Relaxed crystal structures

NiU2O6 (P321), relaxed in r2SCAN+U:
{"group": "P321", "cell": {"a": 9.06, "c": 5.024}, "sites": [["Ni", "1a", 0, 0, 0], ["Ni", "2d", "1/3", "2/3", 0.5042], ["U", "3e", 0.3557, 0, 0], ["U", "3f", 0.69, 0, 0.5], ["O", "6g", 0.1237, 0.9027, 0.7759], ["O", "6g", 0.4305, 0.544, 0.7344], ["O", "6g", 0.226, 0.7793, 0.2728]]}
